Relaxed point defects in Na2MgGeO4 (Pc)

Each is one defect in a periodic cell, named by the atoms that it adds and removes. Nearby atoms may have rearranged, and its site needn't be the most stable one. Unless it was free, the lattice is the bulk crystal's, which may come from another functional.

O in place of one Na atom (Ge8Mg8Na15O33, charge +2, atomic moments summing to 0.8 μB), loosely relaxed in r2SCAN:
64
Lattice="-5.2929 5.6253 7.1428 5.2929 5.6253 -7.1428 -5.3664 5.6253 -7.0991" pbc="T T T"
Na -2.738 10.303 -10.608
O -0.446 10.379 -10.324
O -3.113 13.418 -9.385
O -0.355 7.731 -9.058
O -3.596 14.808 -9.012
Na -2.661 7.488 -8.863
Ge 0.042 9.459 -8.877
Na 2.554 7.417 -8.781
O -3.557 9.542 -8.686
O -0.743 10.084 -7.418
Na -0.067 6.548 -7.131
Mg -2.658 10.144 -7.099
Na -5.328 12.28 -7.138
Na -5.288 6.713 -7.04
O -3.021 6.354 -6.852
O 2.16 6.457 -6.457
O -3.161 11.931 -6.532
O -3.095 9 -5.574
Ge -2.585 7.312 -5.4
Ge 2.753 7.603 -5.276
Na -0.026 9.424 -5.348
Na -5.337 9.492 -5.323
Ge -2.603 13.034 -5.258
O -0.823 7.266 -5.171
Na -5.404 14.986 -5.248
O -6.187 12.831 -5.104
O -6.206 7.333 -4.974
O -3.3 6.627 -3.925
O -3.357 12.435 -3.767
Na -2.665 4.473 -3.578
O 1.749 7.303 -3.587
Na -2.731 10.231 -3.65
Na -7.908 10.355 -3.595
Mg -5.205 6.603 -3.486
Mg -0.245 6.641 -3.456
Mg -5.284 12.278 -3.495
O -0.348 4.732 -3.252
O -0.421 10.398 -3.252
O -5.66 10.378 -3.206
O -0.435 2.108 -1.917
O -5.229 7.747 -1.935
O -0.7 7.735 -1.936
Ge 0.05 3.816 -1.77
Ge -0.168 9.39 -1.849
Ge -5.134 9.506 -1.755
Na -2.922 7.464 -1.677
O -3.495 3.969 -1.547
O -3.4 9.843 -1.508
O -0.695 4.507 -0.322
O -6.047 9.996 -0.326
O -0.544 10.156 -0.311
Mg -2.602 4.695 0.003
Na -5.429 6.644 0.015
Mg -7.939 10.076 0.007
Mg -2.507 10.277 0.148
O -3.128 6.521 0.412
O -2.986 3.636 1.606
O -8.431 9.061 1.557
O -2.909 9.159 1.667
Ge -2.577 7.418 1.841
Na -5.243 9.41 1.799
O -6.144 7.325 2.037
O -3.345 6.816 3.329
Mg -5.269 6.685 3.64

O in place of one Na atom (Ge8Mg8Na15O33, charge -2, atomic moments summing to 0.9 μB), loosely relaxed in r2SCAN:
64
Lattice="-5.2929 5.6253 7.1428 5.2929 5.6253 -7.1428 -5.3664 5.6253 -7.0991" pbc="T T T"
Na -2.755 10.314 -10.522
O -0.459 10.405 -10.371
O -0.438 7.775 -9.051
Na -2.635 7.062 -8.885
Ge -0.033 9.504 -8.89
Na 2.677 7.62 -8.777
O -3.473 9.052 -8.673
O -4.025 11.107 -8.706
O -0.816 10.163 -7.447
Mg -2.782 10.27 -7.216
Na -5.245 12.259 -7.155
Na -5.249 6.74 -7.138
Na -0.057 6.672 -7.053
O 2.241 6.54 -6.862
O -2.97 6.422 -6.701
O -3.185 11.922 -6.297
O -2.997 9.099 -5.546
Ge 2.706 7.462 -5.411
Ge -2.56 7.396 -5.269
Na -0.148 9.436 -5.302
Na -5.29 9.472 -5.323
Na -5.403 15.077 -5.309
O -6.182 7.371 -5.163
O -6.17 12.921 -5.113
Ge -2.605 13.08 -5.146
O -0.813 7.254 -4.978
O 1.973 6.753 -4.007
O -3.432 6.781 -3.853
Na -2.744 4.642 -3.55
Na -2.723 10.367 -3.628
O -3.341 12.603 -3.603
Mg -5.366 6.692 -3.53
Mg -5.262 12.347 -3.486
O -0.519 4.7 -3.271
Mg 0.185 6.582 -3.312
O -5.696 10.447 -3.205
O -0.473 10.471 -3.231
O -0.408 2.186 -1.973
O -5.511 7.784 -1.948
O -0.441 7.869 -1.936
Ge 0.123 3.927 -1.771
Na -2.76 7.519 -1.774
Ge -5.209 9.506 -1.762
Ge 0.036 9.569 -1.775
O -3.454 9.707 -1.577
O -8.89 9.891 -1.567
O -3.576 4.064 -1.539
O -0.751 4.393 -0.269
O -5.993 10.12 -0.29
O -0.685 10.2 -0.271
Mg -2.635 4.664 0.034
Na -5.449 6.69 0.005
Mg -2.592 10.288 0.049
Mg -7.92 10.159 0.063
O -3.07 6.551 0.331
O -3.091 3.541 1.556
O -8.383 9.131 1.636
O -2.982 9.167 1.63
Ge -2.568 7.437 1.793
Na -5.307 9.493 1.844
O -6.122 7.379 2.052
O -3.322 6.709 3.22
Na -2.622 4.502 3.537
Mg -5.239 6.72 3.647

O in place of one Mg atom (Ge8Mg7Na16O33, charge +2, atomic moments summing to 1.7 μB), loosely relaxed in r2SCAN:
64
Lattice="-5.2929 5.6253 7.1428 5.2929 5.6253 -7.1428 -5.3664 5.6253 -7.0991" pbc="T T T"
O -0.512 9.887 -10.355
O -0.41 7.584 -8.961
Na 2.622 7.427 -8.893
Na -2.778 7.478 -8.851
Na -2.804 13.072 -8.87
Ge 0.038 9.285 -8.718
O -3.569 9.622 -8.695
O -0.792 10.052 -7.38
Mg -2.72 10.263 -7.094
Na -5.375 12.26 -7.062
Na -0.105 6.5 -6.991
O 2.208 6.502 -6.779
O -3.075 12.149 -6.783
O -3.129 6.426 -6.687
O -3.162 9.154 -5.521
Na -5.299 15.078 -5.388
O -6.259 7.26 -5.316
Ge 2.587 7.447 -5.328
Ge -2.714 7.477 -5.346
Na -5.436 9.412 -5.326
Na -0.072 9.417 -5.263
Ge -2.609 13.05 -5.316
O -6.206 13.004 -5.086
O -1.017 7.25 -4.99
O 1.922 6.776 -3.851
O -3.403 12.437 -3.854
Na 2.595 4.611 -3.609
O -3.498 6.963 -3.632
Na -2.606 10.329 -3.624
Na -2.756 4.598 -3.51
Mg 0.004 6.626 -3.457
Mg -5.309 12.304 -3.533
O -4.964 7.015 -3.396
O -5.75 10.378 -3.282
O -0.469 4.762 -3.212
O -0.366 10.393 -3.223
O -5.268 7.647 -2.134
O -0.383 2.128 -1.968
O -0.347 7.746 -1.924
Ge -5.137 9.577 -1.859
Ge 0.034 3.844 -1.773
Ge 0.078 9.465 -1.776
Na -2.597 7.564 -1.559
O -3.418 9.729 -1.622
O -3.529 3.942 -1.508
O -8.819 9.594 -1.549
O -6.017 9.875 -0.374
O -0.71 4.478 -0.293
O -0.688 10.107 -0.313
Na 0.023 0.964 -0.115
Na -5.314 6.568 0.048
Mg -7.933 10.165 0.047
Mg -2.612 4.619 0.066
Mg -2.581 10.253 0.056
O -3.052 6.492 0.391
O -3.076 3.532 1.632
O -3.084 9.153 1.569
O -8.288 9.153 1.651
Ge -2.609 7.458 1.817
Na -5.389 9.352 1.866
O -6.152 7.223 2.011
O -3.332 6.834 3.305
Na -2.712 4.678 3.562
Mg -5.249 6.66 3.618

O in place of one Mg atom (Ge8Mg7Na16O33, charge -2), loosely relaxed in r2SCAN:
64
Lattice="-5.2929 5.6253 7.1428 5.2929 5.6253 -7.1428 -5.3664 5.6253 -7.0991" pbc="T T T"
O -0.89 9.457 -10.501
O -0.364 10.861 -10.024
Na -2.496 13.052 -9.054
Na 2.497 7.412 -8.866
Na -2.562 7.526 -8.852
O -0.179 7.592 -8.927
Ge 0.013 9.389 -8.844
O -3.568 9.581 -8.691
O -0.801 9.985 -7.386
Na 0.098 6.598 -7.055
Mg -2.707 10.202 -7.077
Na -5.383 6.731 -7.034
O 2.267 6.509 -6.767
O -3.042 12.119 -6.818
O -3.097 6.522 -6.743
O -3.136 9.139 -5.5
Ge -2.604 13.04 -5.358
Na -5.349 15.143 -5.363
Ge 2.69 7.449 -5.297
Ge -2.498 7.472 -5.344
O -0.72 7.523 -5.338
Na 0.068 9.542 -5.325
O -6.183 12.886 -5.153
O -6.249 7.288 -5.097
Na -5.417 9.317 -5.133
O 1.736 6.884 -3.895
O -3.367 12.385 -3.901
O -2.662 6.769 -3.752
Na 2.499 4.782 -3.616
Mg -0.298 6.747 -3.577
Na -2.636 10.224 -3.566
Na -2.774 4.629 -3.53
Mg -5.284 12.323 -3.506
O -0.403 4.76 -3.252
O -0.338 10.435 -3.219
O -5.789 10.467 -3.142
O -0.441 2.146 -1.962
O -0.465 7.811 -1.927
Ge 0.038 3.854 -1.788
Na -3.162 7.478 -1.761
Ge 0.084 9.478 -1.769
O -5.585 7.87 -1.71
Ge -5.269 9.574 -1.677
O -3.498 9.811 -1.566
O -3.515 3.964 -1.532
O -8.808 9.568 -1.529
O -0.675 4.508 -0.3
O -0.645 10.187 -0.313
O -6.039 10.232 -0.206
Na 0.018 6.659 -0.061
Mg -2.588 4.611 0.041
Na -5.398 6.529 -0.014
Mg -2.563 10.287 0.041
Mg -7.948 10.266 0.065
O -3.108 6.466 0.401
O -3.04 9.137 1.549
O -3 3.57 1.617
O -8.344 9.129 1.617
Ge -2.578 7.439 1.797
Na -5.339 9.415 1.802
O -6.138 7.269 2.007
O -3.32 6.85 3.307
Na -2.667 4.656 3.574
Mg -5.245 6.701 3.635

O in place of one Mg atom (Ge8Mg7Na16O33, charge -4), relaxed in r2SCAN:
64
Lattice="-5.2929 5.6253 7.1428 5.2929 5.6253 -7.1428 -5.3664 5.6253 -7.0991" pbc="T T T"
O 0.069 9.482 -10.713
Na -2.475 10.17 -10.608
O -0.604 7.732 -8.958
Na 2.572 7.44 -8.878
Ge -0.077 9.499 -8.868
O -1.231 10.971 -8.929
Na -2.636 12.955 -8.917
Na -2.777 7.442 -8.779
O -3.628 9.548 -8.617
Mg -2.321 10.225 -7.247
Na -5.339 6.669 -7.042
Na 0.07 7.056 -7.021
O -0.435 9.613 -7.031
O 2.332 6.56 -6.782
O -3.024 12.066 -6.752
O -3.088 6.547 -6.709
O -2.999 9.183 -5.568
Na -5.14 14.94 -5.636
Ge -2.493 13.065 -5.39
Ge 2.787 7.417 -5.283
O -6.196 12.889 -5.287
Ge -2.579 7.47 -5.248
Na -5.296 9.443 -5.215
O -6.136 7.327 -5.11
O -0.812 7.286 -5.034
Na 0.1 9.327 -5.034
O 1.934 6.656 -3.923
O -3.285 12.562 -3.893
O -3.231 6.8 -3.792
Na -2.724 10.322 -3.631
Mg -5.259 12.807 -3.552
Na -2.943 4.589 -3.546
Mg 0.012 6.597 -3.461
Na -7.787 10.4 -3.521
O -0.475 4.72 -3.168
Na -5.305 6.564 -3.24
O -0.401 10.448 -3.196
O -5.583 10.734 -3.244
O -0.403 2.067 -1.961
O 0.03 7.785 -1.916
O -5.864 8.212 -1.789
Ge 0.172 9.539 -1.777
Ge -0.004 3.793 -1.722
Ge -5.193 9.823 -1.745
O -8.752 9.877 -1.566
O -3.434 9.936 -1.609
O -3.544 3.913 -1.489
O -0.663 10.156 -0.344
O -0.794 4.391 -0.25
Na -5.322 6.593 -0.213
O -5.847 10.526 -0.227
Na 0.039 6.488 -0.074
Mg -2.582 10.288 0.036
Mg -7.749 10.39 0.011
Mg -2.748 4.556 0.105
O -3.188 6.4 0.484
O -8.112 9.16 1.456
O -3.021 9.161 1.575
O -2.949 3.523 1.777
Ge -2.594 7.438 1.764
Na -5.341 9.525 1.796
O -6.025 7.289 1.946
O -3.289 6.893 3.32
Mg -5.208 6.683 3.586

O in place of one Mg atom (Ge8Mg7Na16O33, charge +1, atomic moments summing to 0.9 μB), loosely relaxed in r2SCAN:
64
Lattice="-5.2929 5.6253 7.1428 5.2929 5.6253 -7.1428 -5.3664 5.6253 -7.0991" pbc="T T T"
Na -2.692 10.278 -10.703
O -0.474 10.058 -10.355
O -0.407 7.597 -8.983
Na 2.575 7.422 -8.879
Na -2.757 7.503 -8.859
Na -2.759 13.058 -8.917
Ge 0.01 9.33 -8.812
O -3.592 9.634 -8.716
O -0.793 10.005 -7.382
Mg -2.71 10.245 -7.113
Na -5.346 12.245 -7.074
Na -0.125 6.552 -7.01
O 2.132 6.485 -6.782
O -3.045 12.145 -6.805
O -3.134 6.428 -6.682
O -3.18 9.159 -5.53
Ge 2.633 7.427 -5.354
O -6.259 7.274 -5.32
Ge -2.732 7.481 -5.333
Na -5.469 9.385 -5.314
Na -0.057 9.395 -5.28
Ge -2.603 13.044 -5.326
Na -5.348 15.076 -5.324
O -6.197 12.932 -5.115
O -1.028 7.266 -4.996
O 1.897 6.786 -3.878
O -3.394 12.411 -3.872
O -3.438 6.987 -3.607
Na -2.609 10.308 -3.622
Na -2.842 4.621 -3.505
Mg -0.002 6.623 -3.474
Mg -5.307 12.307 -3.53
O -4.929 7.057 -3.36
O -5.736 10.377 -3.259
O -0.511 4.763 -3.219
O -0.362 10.384 -3.222
O -5.223 7.666 -2.065
O -0.396 2.124 -1.974
O -0.356 7.738 -1.928
Ge 0.01 3.845 -1.784
Ge 0.081 9.453 -1.773
Ge -5.125 9.581 -1.83
O -3.402 9.737 -1.603
O -3.538 3.918 -1.494
Na -2.605 7.556 -1.529
O -8.814 9.579 -1.548
O -6.018 9.893 -0.352
O -0.718 4.486 -0.301
O -0.68 10.094 -0.307
Na 0.001 0.972 -0.088
Na -5.325 6.519 0.039
Mg -2.627 4.596 0.066
Mg -7.94 10.168 0.055
Mg -2.577 10.272 0.078
O -3.075 6.473 0.402
O -3.078 3.522 1.634
O -8.306 9.141 1.647
O -3.047 9.138 1.583
Ge -2.592 7.434 1.822
Na -5.356 9.361 1.87
O -6.143 7.229 2.005
O -3.331 6.819 3.309
Na -2.698 4.66 3.557
Mg -5.249 6.654 3.617

O in place of one Mg atom (Ge8Mg7Na16O33, charge -1, atomic moments summing to 0.9 μB), loosely relaxed in r2SCAN:
64
Lattice="-5.2929 5.6253 7.1428 5.2929 5.6253 -7.1428 -5.3664 5.6253 -7.0991" pbc="T T T"
O -0.379 10.277 -10.238
O -0.51 7.742 -9.104
Na -2.807 13.068 -8.975
Na 2.72 7.382 -8.852
Na -2.818 7.459 -8.87
Ge 0.064 9.342 -8.675
O -3.488 9.658 -8.724
O -0.76 10.134 -7.356
Na -0.084 6.568 -7.245
Na -5.325 6.637 -7.071
Mg -2.712 10.24 -7.045
O 2.074 6.479 -6.86
O -3.063 6.486 -6.757
O -3.116 12.124 -6.74
O -3.141 9.098 -5.525
Ge 2.587 7.359 -5.373
Ge -2.454 7.455 -5.383
O -0.677 7.517 -5.419
Na 0.079 9.553 -5.28
Ge -2.643 13.059 -5.303
Na -5.427 15.227 -5.332
O -6.367 7.04 -5.209
Na -5.44 9.066 -5.095
O -6.172 13.009 -5.093
O 1.698 6.815 -3.929
O -2.581 6.745 -3.787
O -3.369 12.417 -3.81
Na 2.633 4.805 -3.625
Mg -0.299 6.723 -3.621
Na -2.745 10.191 -3.553
Na -2.743 4.592 -3.483
Na -8.006 10.214 -3.513
Mg -5.297 12.281 -3.527
O -0.427 4.75 -3.219
O -5.748 10.42 -3.168
O -0.446 10.432 -3.219
O -4.901 5.837 -3.057
O -0.269 2.128 -1.948
O -0.431 7.777 -1.944
Ge 0.11 3.867 -1.782
Na -2.917 7.417 -1.755
O -5.865 7.791 -1.813
Ge 0.012 9.479 -1.777
Ge -5.337 9.45 -1.714
O -8.887 9.633 -1.526
O -3.566 9.591 -1.546
O -3.485 3.842 -1.444
O -0.62 4.458 -0.275
O -0.751 10.155 -0.327
O -6.066 10.125 -0.231
Na -5.352 6.661 0.001
Na -0.037 6.66 -0.006
Mg -2.666 10.255 0.032
Mg -2.525 4.583 0.092
Mg -7.974 10.213 0.08
O -3.012 6.471 0.372
O -2.983 3.512 1.626
O -3.024 9.15 1.621
O -8.417 9.138 1.658
Ge -2.57 7.439 1.805
Na -5.332 9.46 1.84
O -6.17 7.315 2.02
O -3.337 6.759 3.253
Mg -5.257 6.673 3.604

O in place of one Mg atom (Ge8Mg7Na16O33, charge -3, atomic moments summing to 0.9 μB), loosely relaxed in r2SCAN:
64
Lattice="-5.2929 5.6253 7.1428 5.2929 5.6253 -7.1428 -5.3664 5.6253 -7.0991" pbc="T T T"
O -0.008 9.967 -10.712
Na -2.456 10.247 -10.617
O -0.476 7.77 -9.109
Ge -0.005 9.515 -8.977
Na 2.582 7.437 -8.878
Na -2.712 13.049 -8.864
Na -2.695 7.452 -8.81
O -3.596 9.537 -8.683
O -1.199 10.973 -8.725
O -0.563 9.668 -7.151
Mg -2.498 10.242 -7.203
Na -5.327 6.667 -7.059
Na 0.081 6.947 -7.118
O 2.317 6.535 -6.783
O -3.05 6.573 -6.73
O -3.109 12.085 -6.736
O -3.006 9.204 -5.572
Na -5.181 14.921 -5.55
Ge -2.532 13.043 -5.363
Ge 2.782 7.419 -5.302
Ge -2.532 7.5 -5.279
Na -5.295 9.414 -5.246
O -6.178 12.893 -5.193
O -6.14 7.346 -5.133
O -0.748 7.372 -5.134
Na 0.101 9.423 -5.12
O 1.962 6.696 -3.899
O -3.305 12.483 -3.87
O -3.117 6.879 -3.776
Na -2.676 10.217 -3.574
Mg -5.246 12.435 -3.554
Na -2.888 4.677 -3.538
Mg 0.007 6.641 -3.516
Na -7.876 10.317 -3.523
Na -5.227 6.627 -3.273
O -0.459 4.75 -3.208
O -0.38 10.432 -3.194
O -5.664 10.56 -3.225
O -0.42 2.096 -1.976
O -0.001 7.775 -1.94
Ge 0.019 3.813 -1.773
Ge 0.165 9.518 -1.764
O -5.861 8.099 -1.729
Ge -5.224 9.714 -1.699
O -3.478 9.919 -1.573
O -3.529 3.928 -1.486
O -8.754 9.824 -1.532
O -0.73 4.421 -0.283
O -0.658 10.13 -0.322
O -5.903 10.468 -0.223
Na -5.262 6.648 -0.135
Na -0.048 6.558 -0.073
Mg -2.653 4.574 0.079
Mg -2.575 10.264 0.054
Mg -7.801 10.366 0.058
O -3.124 6.397 0.504
O -8.153 9.145 1.528
O -3.011 9.145 1.607
O -2.976 3.519 1.704
Ge -2.579 7.429 1.815
Na -5.34 9.491 1.805
O -6.063 7.246 1.956
O -3.296 6.85 3.342
Mg -5.221 6.675 3.605

O in place of one Ge atom (Ge7Mg8Na16O33, charge -2), loosely relaxed in r2SCAN:
64
Lattice="-5.2929 5.6253 7.1428 5.2929 5.6253 -7.1428 -5.3664 5.6253 -7.0991" pbc="T T T"
Na -2.636 10.152 -10.655
O -0.373 10.437 -10.401
O -0.381 7.828 -9.146
Na -2.699 7.524 -8.972
Ge 0.055 9.53 -8.927
Na 2.577 7.539 -8.818
O -3.576 9.635 -8.681
Na -2.614 12.95 -8.671
O -3.555 14.94 -8.69
O -0.772 10.121 -7.461
O -2.919 6.34 -7.234
Na -0.551 6.641 -7.062
Na -5.358 12.268 -7.093
Na -5.125 6.682 -7.015
Mg -2.696 10.113 -7.022
O 2.145 6.456 -6.924
O -3.084 12.019 -6.648
Ge 2.304 7.382 -5.366
O -6.476 7.258 -5.317
Na -5.568 9.307 -5.277
O -3.236 9.269 -5.321
Na -0.067 9.435 -5.306
Na -5.383 15.038 -5.305
O 0.384 7.33 -5.196
O -3.329 7.726 -5.244
Ge -2.611 13.02 -5.248
O -6.171 12.865 -5.081
O -3.745 7.29 -3.897
Na -2.807 4.986 -3.753
O -3.348 12.388 -3.766
O 2.332 6.676 -3.619
Mg -5.748 6.757 -3.631
Na -8.033 10.18 -3.458
Mg -5.271 12.241 -3.467
Mg 0.339 6.642 -3.448
Na -2.682 10.221 -3.424
O -0.426 4.829 -3.222
O -0.38 10.383 -3.172
O -5.733 10.373 -3.105
O -0.404 2.166 -1.979
O -0.459 7.69 -1.988
O -5.701 7.683 -1.905
Ge 0.025 3.873 -1.783
Na -2.743 7.422 -1.804
Ge 0.057 9.385 -1.756
Ge -5.243 9.39 -1.695
O -3.481 4.126 -1.619
O -3.487 9.51 -1.498
O -0.702 4.529 -0.311
O -0.675 10.044 -0.286
O -6.009 9.893 -0.194
Mg -7.952 10.14 -0.021
Mg -2.598 10.267 0.05
Mg -2.613 4.612 0.055
Na -5.319 6.633 0.057
O -3.033 6.513 0.332
O -2.996 3.595 1.628
O -8.375 9.09 1.641
O -2.967 9.125 1.629
Ge -2.564 7.401 1.796
Na -5.299 9.464 1.875
O -6.137 7.275 2.059
O -3.351 6.76 3.247
Mg -5.255 6.641 3.666

O in place of one Ge atom (Ge7Mg8Na16O33, charge -4), loosely relaxed in r2SCAN:
64
Lattice="-5.2929 5.6253 7.1428 5.2929 5.6253 -7.1428 -5.3664 5.6253 -7.0991" pbc="T T T"
Na -2.535 10.194 -10.635
O -0.255 10.379 -10.422
O -0.442 7.752 -9.211
Na -2.401 13.342 -9.121
Na -2.726 7.513 -8.865
Ge 0.042 9.44 -8.931
Na 2.708 7.493 -8.772
O -3.582 9.667 -8.656
O -0.858 10.082 -7.563
Na -0.12 6.529 -7.268
Mg -2.683 10.592 -7.196
O -2.663 12.537 -7.211
Na -5.139 12.207 -7.054
O -2.883 6.383 -7.031
Na -5.162 6.579 -7.003
O 2.221 6.457 -6.878
Na -1.957 7.567 -5.463
O -3.554 10.949 -5.488
Ge -2.681 12.818 -5.391
O 0.295 7.345 -5.257
Ge 2.334 7.361 -5.303
Na -5.424 9.324 -5.264
Na -5.274 14.946 -5.265
O -6.4 7.119 -5.166
O -6.213 12.838 -5.124
O -3.626 8.08 -4.134
O -3.206 6.66 -3.774
Mg -5.203 6.716 -3.696
O -3.31 12.777 -3.667
Na -2.771 4.451 -3.609
O 2.166 6.612 -3.648
Na -2.706 10.189 -3.59
Mg -5.155 12.225 -3.583
Mg 0.229 6.635 -3.487
O -0.438 4.764 -3.245
O -5.693 10.394 -3.113
O -0.547 10.452 -3.018
O -5.456 7.675 -1.989
O -0.316 2.133 -1.929
O -0.403 7.697 -1.943
Ge 0.032 3.867 -1.777
Na -2.723 7.448 -1.744
Ge -5.126 9.398 -1.746
Ge 0.052 9.412 -1.732
O -8.849 9.563 -1.639
O -3.509 3.957 -1.477
O -3.391 9.628 -1.492
O -0.757 4.535 -0.345
O -5.965 9.897 -0.272
O -0.614 9.985 -0.182
Na -5.475 6.601 0.016
Mg -7.922 10.138 0.007
Mg -2.662 4.589 0.131
Mg -2.524 10.264 0.108
O -3.121 6.493 0.374
O -8.356 9.005 1.559
O -3.004 9.131 1.648
O -2.794 3.53 1.708
Ge -2.604 7.405 1.806
Na -5.416 9.339 1.847
O -6.188 7.175 2.059
O -3.378 6.816 3.288
Na -2.638 4.697 3.561
Mg -5.306 6.605 3.645

O in place of one Ge atom (Ge7Mg8Na16O33, charge -1, atomic moments summing to 0.9 μB), loosely relaxed in r2SCAN:
64
Lattice="-5.2929 5.6253 7.1428 5.2929 5.6253 -7.1428 -5.3664 5.6253 -7.0991" pbc="T T T"
Na -2.677 10.103 -10.643
O -0.411 10.416 -10.38
O -0.387 7.803 -9.126
Na -2.693 7.492 -8.948
Ge 0.045 9.512 -8.917
Na 2.587 7.528 -8.831
O -3.568 9.578 -8.659
Na -2.669 13.078 -8.618
O -0.757 10.099 -7.437
O -2.915 6.427 -7.056
Na -0.339 6.649 -7.084
Na -5.26 6.653 -7.074
Na -5.371 12.252 -7.07
Mg -2.675 10.131 -7.048
O 2.149 6.45 -6.931
O -3.091 12.014 -6.646
Ge 2.324 7.373 -5.37
O -6.471 7.243 -5.33
O -3.647 7.755 -5.335
O -3.137 9.138 -5.347
Na -5.638 9.315 -5.279
Na -0.017 9.427 -5.3
Ge -2.608 13.019 -5.252
Na -5.408 15.041 -5.291
O 0.428 7.312 -5.151
O -6.176 12.872 -5.078
O -3.722 7.254 -4.024
O -3.341 12.388 -3.771
Na -2.778 4.894 -3.692
Mg -5.975 6.714 -3.573
O 2.418 6.683 -3.579
Na -8.023 10.198 -3.501
Mg -5.266 12.251 -3.478
Mg 0.406 6.624 -3.407
Na -2.688 10.225 -3.444
O -0.389 4.821 -3.215
O -0.396 10.392 -3.191
O -5.723 10.376 -3.139
O -0.395 2.143 -1.986
O -0.363 7.709 -1.961
O -5.728 7.706 -1.907
Ge 0.034 3.85 -1.778
Na -2.7 7.428 -1.813
Ge 0.065 9.429 -1.763
Ge -5.247 9.406 -1.718
O -3.489 4.101 -1.618
O -8.833 9.513 -1.525
O -3.491 9.499 -1.519
O -0.696 4.509 -0.31
O -0.678 10.064 -0.29
O -6.019 9.986 -0.236
Mg -2.612 4.607 0.043
Na -5.303 6.623 0.034
Mg -2.607 10.253 0.038
Mg -7.933 10.165 0.063
O -3.02 6.509 0.321
O -2.97 3.582 1.619
O -2.976 9.121 1.616
O -8.379 9.094 1.652
Ge -2.566 7.4 1.789
Na -5.287 9.471 1.847
O -6.134 7.297 2.026
O -3.346 6.764 3.252
Mg -5.26 6.648 3.628

O in place of one Ge atom (Ge7Mg8Na16O33, charge -3, atomic moments summing to 0.9 μB), loosely relaxed in r2SCAN:
64
Lattice="-5.2929 5.6253 7.1428 5.2929 5.6253 -7.1428 -5.3664 5.6253 -7.0991" pbc="T T T"
Na -2.563 10.141 -10.634
O -0.272 10.356 -10.392
O -0.477 7.733 -9.143
Na -2.416 13.4 -9.121
Ge 0.02 9.424 -8.891
Na -2.765 7.464 -8.811
Na 2.712 7.504 -8.767
O -3.576 9.634 -8.657
O -0.874 10.056 -7.514
Na -0.052 6.472 -7.233
Mg -2.697 10.636 -7.246
O -2.719 12.576 -7.221
Na -5.162 12.243 -7.065
Na -5.216 6.548 -7.026
O 2.256 6.431 -6.886
O -2.858 6.386 -6.838
Na -1.781 7.941 -5.563
O -3.493 10.904 -5.504
Ge -2.706 12.791 -5.385
O 0.358 7.36 -5.259
Ge 2.368 7.36 -5.323
Na -5.477 9.38 -5.287
O -6.364 7.139 -5.213
Na -5.306 14.923 -5.248
O -6.221 12.817 -5.104
O -3.598 8.098 -4.16
O -3.265 6.719 -4.031
O 2.24 6.603 -3.66
Mg -5.326 6.662 -3.694
O -3.34 12.731 -3.653
Na -2.751 4.377 -3.589
Mg 0.294 6.622 -3.501
Na -2.736 10.342 -3.525
Mg -5.202 12.239 -3.533
O -0.43 4.77 -3.253
O -5.691 10.38 -3.103
O -0.559 10.451 -3.027
O -5.435 7.651 -2.014
O -0.376 7.702 -1.985
O -0.305 2.128 -1.929
Ge 0.036 3.866 -1.783
Na -2.694 7.401 -1.76
Ge -5.133 9.38 -1.739
Ge 0.054 9.421 -1.745
O -8.848 9.655 -1.615
O -3.527 3.968 -1.475
O -3.392 9.574 -1.502
O -0.757 4.557 -0.367
O -5.98 9.877 -0.269
O -0.613 9.951 -0.182
Na -5.466 6.592 0.026
Mg -2.658 4.593 0.128
Mg -7.925 10.093 0.067
Mg -2.522 10.227 0.098
O -3.119 6.493 0.364
O -8.39 8.988 1.603
O -3.01 9.113 1.642
O -2.755 3.527 1.697
Ge -2.61 7.39 1.81
Na -5.394 9.311 1.852
O -6.214 7.17 2.056
O -3.383 6.812 3.299
Na -2.651 4.693 3.54
Mg -5.313 6.603 3.633

O in place of one Ge atom (Ge7Mg8Na16O33, charge +1, atomic moments summing to 0.8 μB), loosely relaxed in r2SCAN:
64
Lattice="-5.2929 5.6253 7.1428 5.2929 5.6253 -7.1428 -5.3664 5.6253 -7.0991" pbc="T T T"
O -0.359 10.465 -10.369
O -0.356 7.794 -9.122
Na -2.661 7.547 -9.021
Na 2.538 7.482 -8.862
Ge 0.072 9.505 -8.92
Na -2.71 12.986 -8.87
O -3.561 9.608 -8.699
O -0.723 10.069 -7.433
O -3.137 6.288 -7.228
Na -0.254 6.632 -7.15
Mg -2.625 10.13 -7.104
Na -5.335 12.254 -7.079
O 2.102 6.511 -6.777
O -3.074 11.978 -6.705
Ge 2.632 7.447 -5.364
O -2.983 8.991 -5.324
Na 0.009 9.574 -5.304
Ge -2.618 12.959 -5.284
Na -5.427 15.007 -5.304
O -2.61 7.571 -5.16
Na -5.524 9.456 -5.245
O -6.263 7.277 -5.135
O -1.164 7.475 -5.056
O -6.186 12.853 -5.096
O 1.803 6.849 -3.91
O -3.204 7.057 -3.93
O -3.361 12.319 -3.812
Na -2.688 4.608 -3.622
Na 2.646 4.699 -3.592
Mg -5.3 6.716 -3.586
Mg -5.281 12.254 -3.499
Mg -0.078 6.693 -3.449
Na -2.606 10.235 -3.427
O -0.443 4.805 -3.221
O -0.344 10.385 -3.186
O -5.771 10.391 -3.133
O -0.439 2.165 -1.984
O -5.627 7.726 -1.976
O -0.46 7.76 -1.901
Ge 0.035 3.86 -1.779
Ge -5.254 9.453 -1.713
Ge 0.059 9.455 -1.723
O -3.468 4.057 -1.593
Na -2.708 7.522 -1.614
O -8.836 9.462 -1.516
O -3.504 9.618 -1.517
O -0.673 4.489 -0.281
O -0.713 10.15 -0.288
O -5.994 9.995 -0.196
Na -0.008 1.058 -0.036
Mg -2.596 4.641 0.031
Na -5.347 6.632 0.014
Mg -7.914 10.036 0.063
Mg -2.634 10.271 0.078
O -3.075 6.501 0.369
O -3.015 3.552 1.596
O -8.395 9.036 1.649
O -2.958 9.144 1.641
Ge -2.575 7.412 1.812
Na -5.267 9.34 1.882
O -6.15 7.231 2.023
O -3.363 6.785 3.266
Na -2.703 4.627 3.615
Mg -5.266 6.657 3.646
